Relaxed crystal structures

Li2BeSiO4 (I-42m), relaxed in r2SCAN+rVV10:
{"group": "I-42m", "cell": {"a": 3.937, "c": 8.811}, "sites": [["Si", "2a", 0, 0, 0], ["Be", "2b", 0, 0, 0.5], ["Li", "4d", 0, 0.5, 0.25], ["O", "8i", 0.2463, 0.2463, 0.103]]}

Cu2BeSiO4 (I-42m), relaxed in r2SCAN+rVV10:
{"group": "I-42m", "cell": {"a": 3.917, "c": 9.899}, "sites": [["Si", "2a", 0, 0, 0], ["Be", "2b", 0, 0, 0.5], ["Cu", "4d", 0, 0.5, 0.25], ["O", "8i", 0.2489, 0.2489, 0.09]]}

Hg2GeSiS4 (I-42m), relaxed in r2SCAN+rVV10:
{"group": "I-42m", "cell": {"a": 4.787, "c": 18.288}, "sites": [["Si", "2a", 0, 0, 0], ["Ge", "2b", 0, 0, 0.5], ["Hg", "4d", 0, 0.5, 0.25], ["S", "8i", 0.2403, 0.2403, 0.0757]]}

MgHg2ZnS4 (I-42m), relaxed in r2SCAN+rVV10:
{"group": "I-42m", "cell": {"a": 5.704, "c": 11.357}, "sites": [["Zn", "2a", 0, 0, 0], ["Mg", "2b", 0, 0, 0.5], ["Hg", "4d", 0, 0.5, 0.25], ["S", "8i", 0.2418, 0.2418, 0.1132]]}

Li2WSiN4 (I-42m), relaxed in r2SCAN+rVV10:
{"group": "I-42m", "cell": {"a": 4.305, "c": 9.331}, "sites": [["Si", "2a", 0, 0, 0], ["W", "2b", 0, 0, 0.5], ["Li", "4d", 0, 0.5, 0.25], ["N", "8i", 0.2397, 0.2397, 0.1057]]}

Hg2GeSiP4 (I-42m), relaxed in r2SCAN+rVV10:
{"group": "I-42m", "cell": {"a": 5.418, "c": 11.766}, "sites": [["Si", "2a", 0, 0, 0], ["Ge", "2b", 0, 0, 0.5], ["Hg", "4d", 0, 0.5, 0.25], ["P", "8i", 0.2427, 0.2427, 0.112]]}

Au2InAlS4 (I-42m), relaxed in r2SCAN+rVV10:
{"group": "I-42m", "cell": {"a": 5.526, "c": 11.597}, "sites": [["Al", "2a", 0, 0, 0], ["In", "2b", 0, 0, 0.5], ["Au", "4d", 0, 0.5, 0.25], ["S", "8i", 0.2327, 0.2327, 0.1167]]}

Be4P2BrCl (I-42m), relaxed in r2SCAN+rVV10:
{"group": "I-42m", "cell": {"a": 5.124, "c": 10.113}, "sites": [["Cl", "2a", 0, 0, 0], ["Br", "2b", 0, 0, 0.5], ["P", "4d", 0, 0.5, 0.25], ["Be", "8i", 0.2423, 0.2423, 0.1472]]}

Zn4P2BrCl (I-42m), relaxed in r2SCAN+rVV10:
{"group": "I-42m", "cell": {"a": 5.7, "c": 10.873}, "sites": [["Cl", "2a", 0, 0, 0], ["Br", "2b", 0, 0, 0.5], ["P", "4d", 0, 0.5, 0.25], ["Zn", "8i", 0.2423, 0.2423, 0.1526]]}

Be4AsPI2 (I-42m), relaxed in r2SCAN+rVV10:
{"group": "I-42m", "cell": {"a": 5.375, "c": 11.071}, "sites": [["P", "2a", 0, 0, 0], ["As", "2b", 0, 0, 0.5], ["I", "4d", 0, 0.5, 0.25], ["Be", "8i", 0.2438, 0.2438, 0.0935]]}

Zn4N2ClF (I-42m), relaxed in r2SCAN+rVV10:
{"group": "I-42m", "cell": {"a": 4.853, "c": 9.734}, "sites": [["F", "2a", 0, 0, 0], ["Cl", "2b", 0, 0, 0.5], ["N", "4d", 0, 0.5, 0.25], ["Zn", "8i", 0.2287, 0.2287, 0.1632]]}

Be4N2HF (I-42m), relaxed in r2SCAN+rVV10:
{"group": "I-42m", "cell": {"a": 4.028, "c": 7.465}, "sites": [["H", "2a", 0, 0, 0], ["F", "2b", 0, 0, 0.5], ["N", "4d", 0, 0.5, 0.25], ["Be", "8i", 0.2492, 0.2492, 0.1487]]}

Be2NF (P-4m2), relaxed in r2SCAN+rVV10:
{"group": "P-4m2", "cell": {"a": 2.843, "c": 3.857}, "sites": [["Be", "2g", 0, 0.5, 0.1975], ["N", "1a", 0, 0, 0], ["F", "1c", 0.5, 0.5, 0.5]]}

Mg4P2IBr (I-42m), relaxed in r2SCAN+rVV10:
{"group": "I-42m", "cell": {"a": 6.092, "c": 12.095}, "sites": [["Br", "2a", 0, 0, 0], ["I", "2b", 0, 0, 0.5], ["P", "4d", 0, 0.5, 0.25], ["Mg", "8i", 0.2383, 0.2383, 0.1544]]}

Mg4P2IBr (I-4), relaxed in r2SCAN+rVV10:
{"group": "I-4", "cell": {"a": 6.072, "c": 12.262}, "sites": [["Br", "2a", 0, 0, 0], ["P", "2b", 0, 0, 0.5], ["I", "2c", 0, 0.5, 0.25], ["P", "2d", 0, 0.5, 0.75], ["Mg", "8g", 0.3142, 0.241, 0.1211]]}

Zn4N2BrCl (I-42m), relaxed in r2SCAN:
{"group": "I-42m", "cell": {"a": 4.951, "c": 10.902}, "sites": [["Cl", "2a", 0, 0, 0], ["Br", "2b", 0, 0, 0.5], ["N", "4d", 0, 0.5, 0.25], ["Zn", "8i", 0.2444, 0.2444, 0.1742]]}

Zn4PNCl2 (I-42m), relaxed in r2SCAN+rVV10:
{"group": "I-42m", "cell": {"a": 5.277, "c": 10.642}, "sites": [["N", "2a", 0, 0, 0], ["P", "2b", 0, 0, 0.5], ["Cl", "4d", 0, 0.5, 0.25], ["Zn", "8i", 0.2237, 0.2237, 0.0892]]}

Zn4P2BrCl (I-42m), relaxed in r2SCAN:
{"group": "I-42m", "cell": {"a": 5.718, "c": 10.984}, "sites": [["Cl", "2a", 0, 0, 0], ["Br", "2b", 0, 0, 0.5], ["P", "4d", 0, 0.5, 0.25], ["Zn", "8i", 0.2426, 0.2426, 0.1534]]}
